Relaxed point defects in Au2In2SeF6 (Fd-3m)

Each is one defect in a periodic cell, named by the atoms that it adds and removes. Nearby atoms may have rearranged, and its site needn't be the most stable one. Unless it was free, the lattice is the bulk crystal's, which may come from another functional.

One interstitial Au atom (Au17F48In16Se8, charge +1), loosely relaxed in r2SCAN:
89
Lattice="0 0 11.3447 0 -11.3447 0 11.3447 0 0" pbc="T T T"
Au 2.859 -8.485 0.049
In 8.49 -8.506 0.02
In 2.839 -2.855 0.019
F 9.888 -7.056 0.598
F 4.291 -1.459 0.596
Se 7.335 -4.016 1.176
F 5.048 -9.993 1.42
F 9.104 -9.937 1.412
F 1.356 -6.295 1.426
F 10.735 -4.247 1.411
F 1.413 -2.24 1.415
F 7.096 -0.611 1.413
Se 1.455 -9.893 1.478
F 7.044 -7.996 1.47
F 3.353 -4.302 1.465
F 9.925 -1.423 2.194
F 4.109 -7.239 2.357
Au 5.891 -5.46 2.62
Au 8.635 -5.58 2.746
Au 5.765 -2.711 2.745
Au 11.314 -8.501 2.845
In 11.337 -2.815 2.83
Au 2.846 -0.03 2.844
In 8.532 -0.013 2.829
In 5.623 -8.646 2.885
In 2.708 -5.72 2.887
F 7.087 -9.995 3.46
F 1.355 -4.259 3.46
Se 9.887 -7.081 4.246
F 9.889 -3.434 4.219
Se 4.263 -1.456 4.245
F 7.913 -1.461 4.217
F 9.918 -10.756 4.26
F 4.208 -9.189 4.305
F 2.159 -7.14 4.302
F 0.59 -1.422 4.257
F 6.146 -7.232 4.395
F 4.105 -5.194 4.41
F 1.4 -9.948 5.064
F 7.044 -4.308 5.161
Au 8.458 -8.483 5.649
Au 2.86 -2.882 5.649
In 2.8 -8.545 5.707
Au 11.315 -5.681 5.663
In 8.49 -2.857 5.67
Au 5.664 -0.032 5.663
In 11.333 -0.011 5.679
In 5.623 -5.723 5.811
F 9.909 -1.434 6.238
F 4.208 -7.144 6.353
F 3.444 -9.947 7.108
Se 7.03 -9.896 7.052
F 10.759 -9.901 7.066
F 1.4 -7.9 7.109
Se 1.457 -4.316 7.052
F 9.105 -4.251 7.098
F 7.094 -2.241 7.095
F 1.439 -0.586 7.069
F 7.087 -6.296 7.16
F 5.048 -4.258 7.157
F 9.922 -7.092 7.918
F 4.252 -1.422 7.92
Au 8.529 -11.248 8.412
Au 0.094 -2.818 8.416
Au 5.664 -8.5 8.54
In 11.335 -8.513 8.519
Au 2.846 -5.679 8.539
In 8.533 -5.664 8.521
In 5.68 -2.813 8.518
In 2.829 -0.01 8.519
F 1.441 -9.902 9.095
F 7.098 -4.246 9.118
Se 10.139 -1.197 9.714
F 4.25 -10.756 9.934
F 9.91 -9.073 9.942
F 0.591 -7.093 9.933
F 9.924 -5.031 9.936
F 2.27 -1.434 9.943
F 6.318 -1.421 9.929
Se 4.26 -7.079 9.97
F 7.912 -7.054 9.968
F 4.292 -3.431 9.967
F 1.414 -4.252 10.75
F 7.095 -9.934 10.75
Au 8.754 -2.591 11.1
Au 5.767 -5.578 11.219
Au 0.097 -11.249 11.326
In 11.337 -5.667 11.326
In 5.68 -0.011 11.322

One interstitial In atom (Au16F48In17Se8, charge +3), loosely relaxed in r2SCAN:
89
Lattice="0 0 11.3447 0 -11.3447 0 11.3447 0 0" pbc="T T T"
Au 2.941 -8.504 0.07
F 9.873 -7.036 0.614
F 4.283 -1.38 0.595
F 9.194 -9.961 1.348
Se 7.203 -3.955 1.303
F 5.105 -9.971 1.372
F 7.081 -8.139 1.421
F 1.388 -6.265 1.398
F 3.449 -4.253 1.411
Se 1.484 -9.901 1.48
F 10.704 -4.311 1.512
F 1.526 -2.163 1.515
F 7.034 -0.569 1.473
F 4.16 -7.112 2.188
F 9.949 -1.447 2.179
In 6.156 -6.543 2.35
Au 8.555 -5.491 2.74
In 8.598 -11.332 2.784
Au 0.015 -8.469 2.833
In 2.77 -5.667 2.823
In 0.022 -2.819 2.834
Au 5.689 -2.778 2.819
Au 2.781 -0.126 2.922
In 5.092 -10.316 3.412
F 7.132 -9.968 3.4
F 1.456 -4.194 3.461
F 4.592 -5.219 3.917
F 9.983 -10.725 4.215
Se 9.864 -7.056 4.179
F 9.864 -3.445 4.165
F 7.91 -1.377 4.225
F 0.67 -1.331 4.17
F 4.201 -8.707 4.295
F 6.316 -7.117 4.344
Se 4.159 -1.661 4.346
F 2.166 -6.891 4.374
F 1.462 -9.877 5.063
F 7.097 -4.258 5.059
Au 8.436 -8.502 5.566
In 8.506 -2.803 5.649
In 0.028 -11.303 5.659
In 5.685 -5.672 5.737
Au 11.218 -5.684 5.678
Au 5.583 -0.126 5.723
In 2.754 -8.369 5.751
Au 2.702 -3.004 5.804
F 9.99 -1.439 6.179
F 4.143 -6.905 6.346
F 3.443 -9.874 7.046
Se 7.03 -9.905 7.021
F 5.044 -4.199 7.048
F 6.983 -2.163 6.973
F 1.497 -0.589 7.008
F 10.768 -9.889 7.059
F 1.355 -7.81 7.145
F 7.111 -6.266 7.12
Se 1.3 -4.393 7.203
F 9.019 -4.14 7.163
F 4.333 -1.333 7.834
F 9.887 -7.102 7.929
Au 8.512 -11.279 8.387
In 2.847 -11.303 8.477
Au 5.677 -8.472 8.491
In 11.318 -8.507 8.533
In 8.523 -5.65 8.522
Au 0.015 -2.786 8.494
In 5.669 -2.821 8.48
Au 2.83 -5.687 8.631
F 1.447 -9.888 9.082
F 6.994 -4.309 9.145
Se 10.046 -1.216 9.807
F 4.29 -10.726 9.868
F 9.92 -9.132 9.926
F 2.325 -1.436 9.863
F 6.325 -1.448 9.897
F 0.578 -7.106 9.967
Se 4.333 -7.06 9.992
F 7.893 -7.032 9.98
F 9.899 -5.019 9.954
F 4.338 -3.445 9.983
F 7.162 -9.967 10.655
F 1.348 -4.147 10.83
Au 8.676 -2.647 11.174
Au 0.117 -11.272 11.34
In 5.723 -11.335 11.251
In 8.526 -8.522 11.323
In 11.33 -5.652 11.33
Au 5.766 -5.489 11.295
In 2.855 -2.803 11.342

One interstitial In atom (Au16F48In17Se8, charge +1), loosely relaxed in r2SCAN:
89
Lattice="0 0 11.3447 0 -11.3447 0 11.3447 0 0" pbc="T T T"
Au 2.882 -8.468 0.094
In 8.449 -8.435 0.065
In 2.912 -2.897 0.062
F 9.892 -7.008 0.59
F 4.342 -1.46 0.591
Se 7.473 -3.872 1.036
F 5.043 -10.027 1.427
F 9.104 -9.875 1.426
F 1.328 -6.3 1.425
F 10.779 -4.22 1.378
F 1.467 -2.24 1.419
F 7.126 -0.568 1.384
Se 1.471 -9.879 1.519
F 6.985 -7.983 1.523
F 3.362 -4.358 1.52
F 9.987 -1.357 2.183
F 4.101 -7.245 2.403
In 5.876 -5.471 2.645
Au 8.637 -5.501 2.654
Au 5.842 -2.715 2.668
In 8.558 -11.332 2.81
In 0.013 -2.787 2.805
In 5.56 -8.725 2.946
Au 11.295 -8.487 2.864
In 2.625 -5.781 2.949
Au 2.861 -0.059 2.86
F 7.082 -10.024 3.468
F 1.323 -4.261 3.464
Se 9.825 -7.044 4.203
F 9.888 -3.43 4.168
Se 4.298 -1.522 4.213
F 7.918 -1.461 4.172
F 9.903 -10.756 4.284
F 0.591 -1.443 4.281
F 4.14 -9.228 4.365
F 2.121 -7.202 4.366
F 6.102 -7.249 4.412
F 4.096 -5.24 4.417
F 1.352 -9.998 5.072
F 6.991 -4.367 5.151
Au 8.419 -8.465 5.627
Au 11.284 -5.697 5.645
Au 2.872 -2.933 5.638
In 8.448 -2.903 5.597
Au 5.648 -0.054 5.653
In 11.29 -0.058 5.71
In 2.727 -8.618 5.777
In 5.56 -5.788 5.892
F 9.862 -1.487 6.225
F 4.137 -7.206 6.392
Se 6.991 -9.871 7.041
Se 1.459 -4.363 7.047
F 9.106 -4.259 7.042
F 7.084 -2.242 7.034
F 10.748 -9.907 7.067
F 1.444 -0.594 7.066
F 3.435 -9.993 7.158
F 1.35 -7.909 7.157
F 7.084 -6.305 7.189
F 5.042 -4.265 7.19
F 9.903 -7.118 7.918
F 4.224 -1.44 7.917
Au 8.534 -11.204 8.366
Au 0.145 -2.797 8.366
In 8.559 -5.643 8.498
In 5.701 -2.784 8.493
Au 5.643 -8.484 8.564
In 11.288 -8.548 8.561
Au 2.863 -5.696 8.572
In 2.798 -0.054 8.564
F 1.438 -9.905 9.104
F 7.127 -4.215 9.075
Se 10.236 -1.1 9.612
F 4.228 -10.755 9.949
F 0.593 -7.122 9.947
F 9.988 -5.017 9.868
F 6.328 -1.354 9.862
F 9.86 -9.062 9.991
Se 4.307 -7.045 10.038
F 7.917 -7.005 9.971
F 4.341 -3.424 9.967
F 2.284 -1.48 9.995
F 1.472 -4.258 10.747
F 7.088 -9.875 10.752
Au 8.848 -2.476 11.005
Au 5.85 -5.497 11.223
In 5.703 -11.332 11.294
Au 0.14 -11.208 11.317
In 0.019 -5.645 11.292

One interstitial In atom (Au16F48In17Se8, charge +2, atomic moments summing to 0.8 μB), loosely relaxed in r2SCAN:
89
Lattice="0 0 11.3447 0 -11.3447 0 11.3447 0 0" pbc="T T T"
Au 2.876 -8.469 0.099
In 8.432 -8.431 0.076
In 2.916 -2.914 0.08
F 9.853 -6.984 0.617
F 4.371 -1.499 0.615
Se 7.481 -3.865 1.028
F 5.024 -10.021 1.395
F 9.075 -9.878 1.432
F 1.339 -6.316 1.414
F 10.746 -4.268 1.431
F 1.463 -2.265 1.428
F 7.08 -0.601 1.43
Se 1.473 -9.879 1.531
F 6.95 -7.936 1.549
F 3.413 -4.385 1.564
F 9.946 -1.387 2.142
F 4.256 -7.075 2.393
In 5.876 -5.465 2.647
Au 8.617 -5.505 2.659
Au 5.843 -2.73 2.667
In 11.334 -2.781 2.808
In 8.552 0.001 2.816
In 5.551 -8.767 2.933
Au 11.289 -8.485 2.867
Au 2.862 -0.058 2.864
In 2.577 -5.77 2.961
F 7.094 -10.011 3.479
F 1.325 -4.231 3.486
F 9.844 -3.452 4.138
F 7.891 -1.496 4.143
F 6.116 -7.093 4.248
Se 9.815 -7.045 4.209
Se 4.296 -1.526 4.21
F 9.904 -10.759 4.277
F 4.263 -5.232 4.264
F 0.581 -1.435 4.271
F 4.143 -9.177 4.356
F 2.165 -7.198 4.364
F 1.342 -10.002 5.055
F 6.956 -4.404 5.098
Au 8.411 -8.468 5.634
Au 11.285 -5.702 5.647
Au 2.877 -2.936 5.633
In 8.427 -2.918 5.591
Au 5.643 -0.057 5.645
In 11.28 -0.064 5.718
In 2.711 -8.636 5.793
In 5.571 -5.801 5.941
F 9.843 -1.498 6.192
F 4.143 -7.204 6.343
Se 6.975 -9.877 7.036
Se 1.475 -4.372 7.036
F 9.081 -4.263 7.044
F 7.071 -2.271 7.036
F 10.757 -9.889 7.054
F 1.456 -0.586 7.051
F 3.453 -10.001 7.161
F 1.347 -7.894 7.161
F 7.118 -6.32 7.187
F 5.029 -4.251 7.177
F 9.915 -7.103 7.929
F 4.233 -1.441 7.923
Au 8.539 -11.197 8.357
Au 0.151 -2.803 8.358
In 8.567 -5.64 8.522
In 5.693 -2.793 8.509
In 11.285 -8.552 8.57
Au 5.643 -8.481 8.567
Au 2.863 -5.703 8.568
In 2.793 -0.063 8.57
F 1.457 -9.89 9.096
F 7.083 -4.262 9.11
Se 10.252 -1.087 9.599
F 4.241 -10.763 9.941
F 0.588 -7.113 9.949
F 9.959 -4.977 9.913
F 6.368 -1.399 9.895
F 9.848 -9.031 10.002
Se 4.299 -7.042 10.042
F 7.897 -6.974 10.009
F 4.366 -3.453 10.006
F 2.317 -1.495 10.008
F 7.083 -9.882 10.772
F 1.472 -4.271 10.779
Au 8.867 -2.465 10.987
Au 5.846 -5.502 11.245
Au 0.149 -11.195 11.313
In 0.003 -5.654 11.302
In 5.703 -0.011 11.289

F in place of one Se atom (Au16F49In16Se7, charge +1), loosely relaxed in r2SCAN:
88
Lattice="0 0 11.3447 0 -11.3447 0 11.3447 0 0" pbc="T T T"
Au 0.031 -11.313 0.02
In 5.667 -11.342 -0.001
Au 2.819 -8.528 0.001
In 8.513 -8.512 0
In 0.004 -5.678 0
Au 5.652 -5.696 0.017
In 2.835 -2.832 0.001
Au 8.535 -2.812 0.022
F 9.948 -7.113 0.601
F 4.22 -1.383 0.604
F 1.411 -9.929 1.401
F 5.015 -9.925 1.412
F 9.162 -9.929 1.415
F 7.09 -7.932 1.416
F 1.42 -6.334 1.414
F 3.415 -4.257 1.415
Se 7.09 -4.257 1.413
F 10.768 -4.259 1.418
F 1.413 -2.183 1.41
F 7.089 -0.578 1.415
F 4.224 -7.122 2.224
F 9.953 -1.39 2.226
Au 2.826 -11.343 2.819
Au 0.007 -8.527 2.805
In 5.667 -8.512 2.831
In 2.834 -5.68 2.831
Au 8.53 -5.694 2.81
In 0.001 -2.832 2.831
Au 5.654 -2.817 2.812
In 8.512 0.001 2.832
F 7.088 -9.929 3.41
F 1.42 -4.253 3.408
F 9.951 -10.739 4.226
F 4.227 -9.12 4.223
F 2.227 -7.124 4.218
F 6.261 -7.094 4.247
Se 9.966 -7.132 4.218
F 4.251 -5.086 4.247
F 9.93 -3.427 4.249
F 0.608 -1.388 4.22
Se 4.217 -1.382 4.226
F 7.92 -1.418 4.248
F 1.42 -9.931 5.005
F 7.09 -4.255 5.068
Au 8.528 -8.532 5.648
Au 0.021 -5.691 5.648
In 0.003 -11.343 5.663
Au 5.658 -11.324 5.651
In 2.833 -8.514 5.661
In 5.672 -5.673 5.671
Au 2.811 -2.821 5.65
In 8.509 -2.839 5.672
F 4.248 -7.095 6.255
F 9.932 -1.417 6.258
F 3.414 -9.93 7.083
Se 7.091 -9.927 7.083
F 10.769 -9.923 7.082
F 1.418 -7.933 7.084
F 7.092 -6.275 7.087
Se 1.42 -4.258 7.084
F 5.073 -4.255 7.089
F 9.112 -4.257 7.088
F 7.093 -2.236 7.09
F 1.422 -0.579 7.082
F 9.931 -7.094 7.915
F 4.252 -1.417 7.914
Au 8.534 -11.318 8.528
In 0.003 -8.511 8.51
Au 5.654 -8.532 8.524
Au 2.81 -5.692 8.523
In 8.509 -5.673 8.506
Au 0.023 -2.815 8.528
In 5.674 -2.837 8.507
In 2.835 0 8.509
F 7.092 -4.255 9.108
F 1.416 -9.931 9.156
F 4.232 -10.739 9.944
F 7.918 -7.097 9.925
F 9.934 -5.084 9.925
F 4.254 -3.426 9.931
F 2.234 -1.395 9.948
F 6.263 -1.417 9.93
F 9.955 -9.114 9.951
F 0.608 -7.121 9.953
Se 4.211 -7.128 9.956
Se 9.979 -1.363 9.974
F 7.091 -9.928 10.763
F 1.423 -4.259 10.765

F in place of one Au atom (Au15F49In16Se8, charge +2), loosely relaxed in r2SCAN:
88
Lattice="0 0 11.3447 0 -11.3447 0 11.3447 0 0" pbc="T T T"
Au 2.87 -8.467 0.026
Au 8.499 -2.846 0.029
F 0.548 -10.776 0.563
F 9.963 -7.134 0.593
F 4.218 -1.393 0.595
F 5.076 -9.924 1.421
F 9.185 -9.945 1.393
F 7.109 -7.929 1.395
F 1.416 -6.267 1.428
Se 7.077 -4.276 1.396
F 3.42 -4.237 1.393
F 10.738 -4.229 1.375
F 1.401 -2.166 1.393
F 7.112 -0.611 1.376
Se 1.566 -9.751 1.59
F 9.946 -1.406 2.127
F 4.269 -7.079 2.252
In 5.701 -8.506 2.839
Au 8.523 -5.686 2.768
In 2.846 -5.643 2.836
In 0.002 -2.808 2.798
Au 5.67 -2.833 2.788
In 8.54 -0.008 2.789
Au 2.865 -11.318 2.872
Au -0.001 -8.448 2.894
F 7.113 -9.946 3.411
F 1.402 -4.241 3.419
F 9.964 -10.747 4.203
F 4.263 -5.052 4.25
F 9.924 -3.424 4.211
F 0.606 -1.399 4.223
Se 4.261 -1.438 4.241
F 7.913 -1.418 4.207
F 4.264 -9.09 4.262
F 2.247 -7.08 4.258
F 6.3 -7.094 4.253
Se 9.875 -7.055 4.283
F 7.076 -4.263 5.028
F 1.413 -9.912 5.075
In 8.49 -2.848 5.63
Au 5.655 0.001 5.646
Au 8.527 -8.573 5.655
In 2.841 -8.502 5.698
In 5.673 -5.68 5.662
Au 11.332 -5.66 5.676
Au 2.82 -2.841 5.651
In 0 -0.006 5.66
F 9.902 -1.417 6.239
F 4.26 -7.091 6.291
F 9.078 -4.29 7.048
F 10.736 -9.966 7.112
F 3.417 -9.945 7.104
Se 7.073 -9.944 7.059
F 1.399 -7.921 7.102
F 7.078 -6.313 7.078
Se 1.429 -4.264 7.08
F 5.048 -4.266 7.075
F 7.066 -2.248 7.059
F 1.386 -0.618 7.103
F 9.925 -7.128 7.916
F 4.22 -1.42 7.911
Au 8.5 -11.31 8.494
Au 5.67 -8.551 8.507
In -0.001 -8.544 8.534
Au 2.824 -5.687 8.497
In 8.492 -5.707 8.491
Au 11.303 -2.884 8.453
In 5.644 -2.849 8.491
In 2.796 -0.01 8.532
F 7.068 -4.279 9.092
F 1.397 -9.95 9.178
Se 9.693 -1.641 9.699
F 4.218 -10.745 9.945
F 9.94 -9.211 9.933
F 0.606 -7.12 9.943
Se 4.262 -7.095 9.901
F 7.913 -7.129 9.922
F 9.907 -5.099 9.92
F 4.222 -3.428 9.92
F 2.128 -1.408 9.932
F 6.253 -1.426 9.912
F 7.11 -9.962 10.73
F 1.387 -4.236 10.722
In 8.538 -8.547 11.333
In 0.002 -5.681 11.335
Au 5.66 -5.692 11.339
In 2.798 -2.808 11.33
In 5.66 -0.001 11.338

F in place of one Au atom (Au15F49In16Se8, charge +1, atomic moments summing to 0.7 μB), loosely relaxed in r2SCAN:
88
Lattice="0 0 11.3447 0 -11.3447 0 11.3447 0 0" pbc="T T T"
Au 2.896 -8.446 0.03
F 0.575 -10.771 0.567
F 9.958 -7.129 0.595
F 4.217 -1.388 0.595
F 5.082 -9.924 1.421
F 9.181 -9.941 1.396
F 7.108 -7.939 1.396
F 1.421 -6.262 1.422
Se 7.06 -4.285 1.423
F 3.407 -4.238 1.393
F 10.739 -4.232 1.384
F 1.408 -2.167 1.402
F 7.113 -0.607 1.382
Se 1.606 -9.746 1.598
F 9.947 -1.404 2.133
F 4.263 -7.085 2.259
In 5.702 -8.506 2.839
Au 8.502 -5.684 2.818
In 2.845 -5.644 2.835
Au 5.659 -2.843 2.821
In 11.342 -2.807 2.799
In 8.542 -0.007 2.792
Au 2.895 -11.314 2.894
Au 0.032 -8.449 2.89
F 7.113 -9.944 3.399
F 1.403 -4.238 3.402
F 9.963 -10.746 4.209
F 2.264 -7.088 4.249
F 9.926 -3.416 4.215
F 0.601 -1.39 4.219
F 7.93 -1.418 4.21
F 4.258 -9.081 4.256
F 6.28 -7.089 4.255
Se 9.893 -7.075 4.273
F 4.257 -5.066 4.254
Se 4.263 -1.445 4.27
F 7.079 -4.264 5.044
F 1.418 -9.918 5.079
In 8.495 -2.846 5.635
In 2.839 -8.502 5.695
Au 8.501 -8.525 5.658
In 5.671 -5.675 5.669
Au 11.342 -5.681 5.657
Au 2.824 -2.848 5.655
Au 5.662 -0.005 5.652
In 11.343 -0.002 5.666
F 9.913 -1.422 6.227
F 4.254 -7.087 6.277
F 9.071 -4.293 7.043
F 7.053 -2.271 7.046
F 10.739 -9.959 7.11
F 3.405 -9.943 7.102
Se 7.063 -9.922 7.053
F 1.399 -7.937 7.104
F 7.082 -6.295 7.078
Se 1.432 -4.282 7.057
F 5.049 -4.264 7.078
F 1.391 -0.606 7.105
F 9.927 -7.123 7.924
F 4.221 -1.417 7.923
Au 11.307 -2.911 8.433
Au 8.436 -0.029 8.438
Au 5.664 -8.521 8.492
In 11.338 -8.543 8.535
Au 2.823 -5.683 8.494
In 8.499 -5.7 8.492
In 5.644 -2.846 8.492
In 2.802 -0.005 8.533
F 7.056 -4.288 9.066
F 1.407 -9.938 9.175
Se 9.702 -1.636 9.695
F 9.939 -9.206 9.935
Se 4.262 -7.078 9.889
F 7.928 -7.123 9.921
F 9.916 -5.111 9.918
F 4.22 -3.415 9.919
F 2.14 -1.401 9.937
F 6.232 -1.426 9.915
F 4.219 -10.745 9.954
F 0.599 -7.125 9.954
F 7.108 -9.956 10.735
F 1.389 -4.237 10.735
In 8.535 -8.544 11.332
Au 5.661 -5.687 11.331
In 11.342 -5.676 11.342
Au 8.44 -2.904 11.313
In 2.8 -2.807 11.331
In 5.668 -0.002 11.341

F in place of one In atom (Au16F49In15Se8, charge -2, atomic moments summing to 1.7 μB), loosely relaxed in r2SCAN:
88
Lattice="0 0 11.3447 0 -11.3447 0 11.3447 0 0" pbc="T T T"
Au 2.871 -8.499 0.033
In 8.472 -8.504 0.026
In 0.023 -5.713 0.028
Au 5.694 -5.646 0.006
Au 8.544 -2.846 0.041
In 5.667 -11.326 0.059
F 4.223 -1.398 0.607
F 9.925 -7.093 0.666
F 1.262 -2.259 1.268
Se 1.398 -9.923 1.402
F 9.126 -9.899 1.449
F 6.991 -8.012 1.362
F 3.385 -4.19 1.379
Se 7.097 -4.236 1.433
F 7.139 -0.6 1.419
F 5.105 -9.946 1.502
F 1.446 -6.239 1.455
F 10.687 -4.338 1.468
F 4.328 -6.939 2.153
F 9.91 -1.363 2.247
In 11.314 -2.804 2.807
Au 2.8 -0.09 2.812
In 8.489 -11.287 2.884
Au 0.032 -8.504 2.878
Au 8.417 -5.716 2.93
In 2.888 -5.61 2.895
Au 5.694 -2.904 2.911
In 5.553 -8.448 3.043
F 1.373 -4.19 3.393
F 7.063 -9.911 3.452
F 3.52 -9.02 3.523
F 6.715 -6.89 3.724
F 4.169 -4.835 4.179
F 9.932 -3.446 4.194
F 0.603 -1.404 4.231
F 9.98 -10.722 4.254
Se 9.947 -7.107 4.31
F 2.146 -6.943 4.33
Se 4.274 -1.448 4.251
F 7.948 -1.334 4.31
F 7.327 -4.207 4.862
F 1.499 -9.951 5.106
F 5.159 -8.493 5.164
Au 5.642 -11.336 5.65
In 3.036 -8.45 5.557
In 0.056 -11.327 5.672
Au 8.46 -8.466 5.713
Au -0.001 -5.652 5.694
Au 2.92 -2.904 5.689
In 8.507 -2.855 5.686
F 9.989 -1.445 6.231
F 3.71 -6.888 6.719
F 1.353 -8.017 6.99
F 3.45 -9.914 7.065
Se 7.078 -9.946 7.101
Se 1.421 -4.237 7.096
F 7.11 -2.196 7.117
F 1.419 -0.601 7.142
F 10.729 -10.005 7.15
F 7.236 -6.428 7.218
F 9.2 -4.142 7.2
F 4.845 -4.211 7.345
F 10.021 -7.033 7.946
F 4.306 -1.336 7.954
Au 2.921 -5.708 8.432
In 2.881 -11.287 8.494
In 0.022 -8.505 8.476
Au 5.706 -8.46 8.467
In 8.501 -5.648 8.503
In 5.681 -2.857 8.514
Au 0.036 -2.841 8.546
Au 8.502 -0.025 8.508
F 1.448 -9.896 9.13
F 7.194 -4.147 9.204
F 9.933 -9.035 9.937
F 0.662 -7.091 9.928
F 4.195 -3.444 9.946
F 2.244 -1.365 9.913
Se 9.929 -1.432 9.938
F 4.249 -10.72 9.985
Se 4.318 -7.108 9.952
F 7.943 -7.035 10.02
F 9.954 -5.105 9.962
F 6.229 -1.446 9.995
F 7.144 -10.001 10.733
F 1.466 -4.339 10.691
Au 11.316 -11.302 11.318
In 2.803 -2.802 11.322

F in place of one In atom (Au16F49In15Se8, charge -4), loosely relaxed in r2SCAN:
88
Lattice="0 0 11.3447 0 -11.3447 0 11.3447 0 0" pbc="T T T"
Au 8.519 -2.827 0.024
F 9.984 -7.159 0.589
F 4.212 -1.381 0.583
F 7.01 -7.968 1.307
F 3.381 -4.306 1.335
F 5.099 -9.98 1.364
Se 1.395 -9.938 1.39
F 9.046 -9.926 1.418
F 1.385 -6.239 1.382
Se 7.057 -4.276 1.394
F 10.722 -4.235 1.373
F 1.395 -2.292 1.397
F 7.124 -0.627 1.361
F 4.135 -7.204 2.132
F 9.935 -1.406 2.222
In 5.623 -8.523 2.816
Au 11.329 -8.535 2.816
In 2.835 -5.707 2.837
Au 8.444 -5.711 2.842
Au 2.808 -0.033 2.806
Au 5.642 -2.901 2.856
In 11.309 -2.861 2.853
In 8.481 -0.034 2.854
F 7.012 -10.031 3.373
F 1.332 -4.308 3.381
F 4.124 -9.207 4.122
F 2.134 -7.196 4.147
F 6.4 -7.249 4.096
F 4.122 -4.962 4.118
F 9.967 -10.76 4.202
Se 9.896 -7.13 4.21
Se 4.229 -1.45 4.218
F 0.584 -1.376 4.203
F 9.978 -3.373 4.33
F 7.965 -1.363 4.334
F 7.311 -4.055 4.523
F 1.378 -9.981 5.102
In 2.826 -8.521 5.628
Au 8.444 -8.496 5.633
Au 11.315 -5.704 5.635
Au 2.847 -2.899 5.639
Au 5.629 -0.018 5.638
In 11.289 -0.054 5.693
In 8.376 -2.968 5.789
F 9.88 -1.462 6.274
F 4.114 -7.249 6.389
F 3.375 -10.018 7.031
F 1.317 -7.967 7.015
F 10.717 -9.975 7.116
Se 7.059 -9.946 7.061
Se 1.386 -4.271 7.076
F 7.083 -4.273 7.089
F 7.13 -1.86 7.134
F 1.368 -0.627 7.117
F 9.491 -4.182 7.156
F 7.345 -6.838 7.323
F 4.517 -4.053 7.297
F 10.008 -6.982 7.984
F 4.318 -1.372 7.965
Au 5.64 -8.487 8.443
Au 2.845 -5.713 8.445
In 8.391 -5.541 8.395
In 5.779 -2.973 8.373
Au 8.511 -11.326 8.505
In 11.311 -8.487 8.479
Au 0.021 -2.822 8.526
In 2.849 -0.034 8.485
F 1.403 -9.936 9.048
F 7.146 -4.186 9.496
F 9.915 -9.118 9.913
Se 4.235 -7.121 9.901
F 9.894 -5.057 9.902
F 6.271 -1.467 9.873
F 2.22 -1.398 9.948
Se 9.933 -1.398 9.938
F 4.21 -10.76 9.961
F 0.593 -7.157 9.981
F 7.978 -6.988 10.005
F 4.318 -3.376 9.972
F 7.127 -9.982 10.714
F 1.378 -4.237 10.72
Au 11.335 -11.335 11.337
Au 2.818 -8.533 11.314
In 8.483 -8.49 11.31
Au 5.635 -5.698 11.322
In 11.301 -5.662 11.3
In 2.852 -2.859 11.313
In 5.699 -0.057 11.283

F in place of one In atom (Au16F49In15Se8, charge -1, atomic moments summing to 2.5 μB), loosely relaxed in r2SCAN:
88
Lattice="0 0 11.3447 0 -11.3447 0 11.3447 0 0" pbc="T T T"
In 8.467 -8.494 0.027
In 0.013 -5.706 0.017
Au 5.682 -5.652 0.015
Au 8.543 -2.85 0.013
In 5.668 -11.322 0.059
Au 2.858 -8.515 0.052
F 4.215 -1.389 0.614
F 9.907 -7.072 0.666
F 1.288 -2.254 1.281
Se 1.383 -9.934 1.424
F 9.123 -9.89 1.448
F 6.98 -8.008 1.364
F 3.388 -4.19 1.4
Se 7.105 -4.248 1.409
F 7.138 -0.599 1.421
F 5.109 -9.958 1.523
F 1.43 -6.23 1.458
F 10.684 -4.327 1.461
F 4.348 -6.89 2.238
F 9.912 -1.352 2.244
In 11.307 -2.792 2.795
Au 2.807 -0.085 2.823
In 8.492 -11.281 2.881
Au 0.014 -8.499 2.881
Au 8.431 -5.704 2.935
In 2.856 -5.599 2.905
Au 5.723 -2.893 2.884
In 5.569 -8.448 3.054
F 1.361 -4.166 3.42
F 7.088 -9.895 3.488
F 3.549 -9.06 3.541
F 6.771 -6.916 3.751
F 9.939 -3.442 4.19
F 0.633 -1.419 4.246
Se 4.309 -1.439 4.228
F 9.968 -10.705 4.267
Se 9.945 -7.104 4.327
F 2.152 -6.964 4.324
F 3.981 -4.714 4.299
F 7.948 -1.325 4.313
F 7.341 -4.207 4.851
F 1.505 -9.945 5.103
F 5.167 -8.47 5.18
Au 5.649 -11.338 5.649
In 3.045 -8.451 5.575
In 0.058 -11.321 5.664
Au 8.425 -8.439 5.738
Au 0.003 -5.658 5.699
Au 2.977 -2.943 5.665
In 8.514 -2.852 5.683
F 9.998 -1.442 6.23
F 3.709 -6.864 6.726
F 1.375 -8.024 7.017
Se 7.067 -9.957 7.111
F 10.725 -9.995 7.134
F 3.458 -9.919 7.074
F 7.322 -6.502 7.138
Se 1.426 -4.252 7.095
F 7.115 -2.187 7.116
F 1.471 -0.64 7.078
F 4.767 -4.084 7.236
F 9.198 -4.141 7.203
F 10.019 -7.064 7.928
F 4.27 -1.35 7.911
Au 2.917 -5.739 8.44
In 2.872 -11.293 8.498
In 0.026 -8.516 8.49
Au 5.691 -8.477 8.494
In 8.507 -5.666 8.482
Au 0.052 -2.834 8.526
In 5.673 -2.845 8.499
Au 8.514 -0.029 8.507
F 1.425 -9.934 9.134
F 7.132 -4.209 9.149
F 9.935 -9.04 9.95
F 0.665 -7.094 9.932
F 9.959 -5.104 9.932
F 4.201 -3.454 9.931
Se 9.952 -1.45 9.926
F 2.243 -1.384 9.906
F 4.243 -10.726 9.983
Se 4.31 -7.113 9.98
F 7.934 -7.04 10.001
F 6.217 -1.437 9.978
F 7.143 -9.999 10.73
F 1.472 -4.342 10.685
Au 11.31 -11.311 11.325
In 2.814 -2.813 11.319
